Relaxed point defects in BaCuP (Pnma)

Each is one defect in a periodic cell, named by the atoms that it adds and removes. Nearby atoms may have rearranged, and its site needn't be the most stable one. Unless it was free, the lattice is the bulk crystal's, which may come from another functional.

One Cu vacancy (Ba24Cu23P24, net moment 1 μB), relaxed in r2SCAN:
71
Lattice="-10.0341 0 6.4396 -20.0681 0 0 0 -16.5702 0" pbc="T T T"
Cu -10.039 -13.822 0.022
Cu -20.052 -13.664 0.044
Cu -10.03 -11.043 0.016
Cu -10.034 -8.285 0
Cu 0 -8.285 0
Cu -20.058 -5.527 0.002
Cu -10.034 0 0
Ba -3.316 -12.43 0.431
Ba -13.341 -6.904 0.432
Ba -13.321 -1.369 0.433
Ba -3.267 -1.368 0.426
Ba -13.338 -12.441 0.453
Ba -3.299 -6.902 0.451
P -19.451 -15.184 1.456
P -9.331 -4.139 1.535
P -9.336 -15.208 1.585
P -19.357 -9.67 1.556
P -9.314 -9.654 1.567
P -19.325 -4.172 1.587
P -14.322 -15.189 1.676
P -4.313 -15.193 1.652
P -14.355 -9.668 1.655
P -4.304 -9.673 1.669
P -14.323 -4.141 1.658
P -4.295 -4.127 1.657
Ba -18.389 -1.32 2.696
Ba -18.363 -12.438 2.781
Ba -8.328 -12.43 2.779
Ba -18.341 -6.929 2.803
Ba -8.318 -6.889 2.776
Ba -8.312 -1.403 2.791
Cu -15.047 -13.815 3.234
Cu -5.031 -13.82 3.218
Cu -25.089 -11.061 3.224
Cu -15.062 -11.049 3.221
Cu -15.051 -8.285 3.22
Cu -5.017 -8.285 3.22
Cu -15.04 -5.521 3.218
Cu -5.014 -5.509 3.216
Cu -25.071 -2.75 3.222
Cu -15.055 -2.755 3.206
Cu -15.051 0 3.22
Cu -5.017 0 3.22
Ba -21.791 -15.167 3.649
Ba -11.762 -9.642 3.637
Ba -11.713 -15.251 3.743
Ba -21.785 -9.681 3.663
Ba -21.774 -4.14 3.661
Ba -11.74 -4.132 3.659
P -25.807 -12.443 4.783
P -15.779 -12.429 4.782
P -25.799 -6.897 4.77
P -15.747 -6.902 4.784
P -25.789 -1.377 4.787
P -15.78 -1.381 4.764
P -20.772 -12.431 4.904
P -10.777 -12.398 4.853
P -20.789 -6.916 4.873
P -10.745 -6.9 4.883
P -20.766 -1.363 4.854
P -10.652 -1.386 4.984
Ba -26.835 -15.202 6.014
Ba -16.781 -15.201 6.007
Ba -26.803 -9.669 5.989
Ba -16.761 -9.666 6.008
Ba -26.786 -4.14 6.009
Ba -16.764 -4.129 5.986
Cu -10.044 -11.044 6.438
Cu -20.072 -5.527 6.424
Cu -10.05 -2.906 6.395
Cu -20.063 -2.748 6.417
